Relaxed surfaces of Pd2PrAg7 (P4/mmm)

Miller indices refer to the conventional cell with roughly a = 4.2 Å, c = 21.0 Å. A slab's termination, or an adsorbate's site, needn't be the most stable one. Unless it was free, the lattice is the bulk crystal's, which may come from another functional.

A (001) slab (14 Ag, 4 Pd and 2 Pr atoms), relaxed in r2SCAN with the first 10 atoms held:
20
Lattice="4.1576 0 0 0 4.1576 0 0 0 34.2265" pbc="T T F"
Ag 0 0 13.83
Ag 2.079 2.079 13.83
Ag 2.079 0 15.84
Ag 0 2.079 15.84
Ag 0 0 17.837
Ag 2.079 2.079 17.869
Ag 2.079 0 19.88
Ag 0 2.079 19.88
Pr 0 0 22.242
Pd 2.079 2.079 22.182
Ag 2.079 0 7.834
Ag 0 2.079 7.834
Ag 0 0 9.797
Ag 2.079 2.079 9.804
Ag 2.079 0 11.821
Ag 0 2.079 11.821
Pd 2.079 0 24.298
Pd 0 2.079 24.298
Pd 2.079 2.079 26.137
Pr 0 0 26.546

A (115) slab (70 Ag, 20 Pd and 10 Pr atoms), relaxed in r2SCAN:
100
Lattice="5.8798 0 0 2.9399 25.6077 0 0 0 25.4655" pbc="T T F"
Pr 2.939 20.45 7.637
Pr 5.878 15.53 7.746
Ag 1.489 12.684 7.828
Ag 4.389 12.683 7.828
Ag 2.941 10.163 7.87
Ag 5.88 10.164 7.924
Ag 1.465 2.658 8.034
Ag 4.415 2.658 8.033
Ag 2.941 5.161 8.004
Ag 5.879 5.16 7.997
Ag 1.463 7.662 7.951
Ag 4.417 7.661 7.951
Pd 2.939 15.491 7.965
Pd 4.392 18.03 7.971
Pd 7.369 18.028 7.972
Pd 5.878 20.685 8.035
Ag 5.879 0.129 8.052
Ag 2.939 0.172 8.061
Ag 4.444 23.261 8.111
Ag 7.314 23.261 8.111
Ag 1.468 11.027 10.233
Ag 4.413 11.027 10.232
Pd 5.88 13.782 10.25
Ag 1.475 6.005 10.333
Ag 4.405 6.006 10.333
Ag 2.94 8.523 10.278
Ag 5.88 8.493 10.281
Pr 2.94 13.813 10.295
Pd 4.437 16.312 10.297
Pd 7.321 16.311 10.298
Pr 5.881 18.85 10.284
Pd 2.941 18.981 10.318
Ag 1.47 0.985 10.395
Ag 4.409 0.985 10.395
Ag 2.94 3.496 10.37
Ag 5.88 3.497 10.362
Ag 4.363 21.571 10.421
Ag 7.394 21.572 10.421
Ag 2.939 24.103 10.428
Ag 5.879 24.075 10.456
Ag 1.468 9.347 12.609
Ag 4.412 9.347 12.609
Ag 2.94 1.835 12.733
Ag 5.88 1.835 12.733
Ag 1.467 4.343 12.697
Ag 4.414 4.343 12.697
Ag 5.881 6.846 12.669
Ag 2.94 6.85 12.679
Pd 2.939 12.057 12.693
Pd 4.41 14.638 12.733
Pd 7.35 14.638 12.733
Pr 2.94 17.148 12.689
Pr 5.879 12.129 12.777
Pd 5.88 17.22 12.772
Ag 2.939 22.431 12.797
Ag 5.879 22.427 12.786
Ag 4.406 24.934 12.769
Ag 7.352 24.934 12.769
Ag 4.408 19.929 12.857
Ag 7.351 19.929 12.857
Ag 2.94 5.201 15.01
Ag 5.88 5.174 15.038
Ag 1.426 7.704 15.044
Ag 4.457 7.705 15.044
Ag 2.94 0.173 15.096
Ag 5.88 0.172 15.103
Ag 1.471 2.684 15.071
Ag 4.409 2.684 15.071
Pd 5.879 10.296 15.147
Ag 4.415 23.271 15.132
Ag 7.344 23.271 15.133
Pr 2.939 10.427 15.182
Pd 1.499 12.966 15.168
Pd 4.382 12.964 15.168
Pd 2.94 15.495 15.216
Pr 5.879 15.464 15.17
Ag 4.406 18.25 15.233
Ag 7.352 18.25 15.233
Ag 2.94 20.784 15.185
Ag 5.88 20.754 15.187
Ag 1.465 1.011 17.432
Ag 4.415 1.011 17.432
Ag 2.94 3.497 17.405
Ag 5.88 3.54 17.414
Ag 1.506 6.016 17.355
Ag 4.376 6.016 17.355
Pd 2.941 8.592 17.43
Pd 1.451 11.249 17.493
Pd 4.427 11.246 17.495
Pd 5.881 13.786 17.501
Ag 2.94 19.113 17.542
Ag 4.403 21.615 17.515
Ag 7.357 21.615 17.514
Ag 2.941 24.116 17.468
Ag 5.879 24.116 17.462
Ag 4.43 16.593 17.638
Ag 7.33 16.592 17.638
Ag 5.879 19.114 17.595
Pr 2.942 13.747 17.719
Pr 5.881 8.827 17.828

A (113) slab (56 Ag, 16 Pd and 8 Pr atoms), relaxed in r2SCAN:
80
Lattice="5.8798 0 0 2.9399 22.7478 0 0 0 26.0024" pbc="T T F"
Ag 2.938 13.28 7.996
Ag 5.878 13.278 7.954
Ag 1.506 2.2 8.124
Ag 4.371 2.2 8.123
Pr 2.938 22.174 8.161
Ag 1.471 10.879 8.445
Ag 4.406 10.879 8.445
Pd 5.879 22.442 8.506
Ag 2.939 8.494 9.013
Ag 5.879 8.482 9.025
Pd 4.401 19.922 9.02
Pd 7.357 19.921 9.02
Pr 5.878 17.446 9.217
Ag 1.478 6.078 9.536
Ag 4.4 6.078 9.535
Pd 2.938 17.46 9.545
Ag 4.401 14.762 9.901
Ag 7.354 14.761 9.902
Ag 5.879 3.685 10.014
Ag 2.939 3.665 10.092
Ag 2.938 12.229 10.565
Ag 5.878 12.257 10.559
Ag 1.426 1.152 10.685
Ag 4.453 1.152 10.686
Ag 1.467 9.809 11.125
Ag 4.411 9.809 11.125
Pr 5.88 21.194 11.146
Pd 2.94 21.358 11.09
Pd 4.446 18.727 11.631
Pd 7.311 18.727 11.633
Ag 2.94 7.364 11.68
Ag 5.879 7.367 11.683
Pd 5.877 16.238 12.026
Ag 1.462 4.922 12.213
Ag 4.417 4.921 12.213
Pr 2.938 16.316 12.196
Ag 4.409 13.564 12.615
Ag 7.348 13.563 12.615
Ag 2.94 2.497 12.761
Ag 5.88 2.502 12.777
Ag 2.94 11.127 13.225
Ag 5.879 11.132 13.241
Ag 1.471 0.066 13.387
Ag 4.411 0.065 13.387
Ag 1.478 8.707 13.789
Ag 4.402 8.708 13.789
Pr 2.942 20.061 13.806
Pd 5.882 20.139 13.976
Ag 2.941 6.262 14.32
Ag 5.88 6.265 14.322
Pd 4.448 17.65 14.369
Pd 7.313 17.65 14.371
Ag 1.473 3.82 14.877
Ag 4.408 3.82 14.878
Pd 2.94 15.019 14.912
Pr 5.88 15.183 14.857
Ag 4.366 12.477 15.317
Ag 7.394 12.477 15.317
Ag 2.941 1.373 15.443
Ag 5.882 1.4 15.437
Ag 5.88 9.964 15.91
Ag 2.941 9.944 15.989
Ag 4.405 21.616 16.101
Ag 7.359 21.615 16.101
Ag 1.462 7.551 16.467
Ag 4.42 7.551 16.467
Pd 2.942 18.917 16.458
Pr 5.881 18.931 16.785
Ag 2.941 5.147 16.978
Ag 5.881 5.135 16.99
Pd 4.403 16.456 16.982
Pd 7.359 16.455 16.982
Pd 5.88 13.935 17.497
Ag 1.469 2.75 17.557
Ag 4.414 2.75 17.557
Pr 2.942 14.203 17.841
Ag 4.449 11.429 17.879
Ag 7.313 11.429 17.879
Ag 5.882 0.349 18.006
Ag 2.942 0.351 18.048

A (100) slab (42 Ag, 12 Pd and 6 Pr atoms), relaxed in r2SCAN with the first 20 atoms held:
60
Lattice="4.1576 0 0 0 20.9685 0 0 0 25.9541" pbc="T T F"
Pd 2.079 0 11.938
Pr 0 2.072 11.938
Ag 2.079 4.434 11.938
Ag 0 6.477 11.938
Ag 2.079 8.474 11.938
Ag 0 10.484 11.938
Ag 2.079 12.494 11.938
Ag 0 14.491 11.938
Ag 2.079 16.534 11.938
Pr 0 18.896 11.938
Pd 0 0 14.016
Pd 2.079 2.132 14.016
Ag 0 4.434 14.016
Ag 2.079 6.445 14.016
Ag 0 8.474 14.016
Ag 2.079 10.484 14.016
Ag 0 12.494 14.016
Ag 2.079 14.524 14.016
Ag 0 16.534 14.016
Pd 2.079 18.836 14.016
Pr 0 1.987 7.599
Pr 0 18.981 7.599
Ag 0 6.442 7.846
Ag 0 10.484 7.845
Ag 0 14.527 7.846
Ag 2.079 8.459 7.865
Ag 2.079 12.509 7.865
Pd 2.079 0 7.966
Ag 2.079 4.47 7.977
Ag 2.079 16.499 7.977
Pd 0 0 9.829
Pd 2.079 2.164 9.778
Pd 2.079 18.804 9.778
Ag 0 4.37 9.875
Ag 2.079 6.466 9.914
Ag 0 8.474 9.865
Ag 2.079 10.484 9.877
Ag 0 12.495 9.865
Ag 2.079 14.503 9.914
Ag 0 16.599 9.875
Pd 2.079 0 16.114
Ag 2.079 4.407 16.111
Ag 0 6.435 16.094
Ag 2.079 8.453 16.08
Ag 0 10.484 16.074
Ag 2.079 12.516 16.08
Ag 0 14.533 16.094
Ag 2.079 16.562 16.111
Pr 0 2.042 16.154
Pr 0 18.927 16.154
Pd 0 0 18.116
Pd 2.079 2.186 18.09
Ag 2.079 6.425 18.095
Ag 0 8.458 18.094
Ag 2.079 10.484 18.076
Ag 0 12.511 18.094
Ag 2.079 14.544 18.095
Pd 2.079 18.783 18.09
Ag 0 4.393 18.166
Ag 0 16.575 18.166
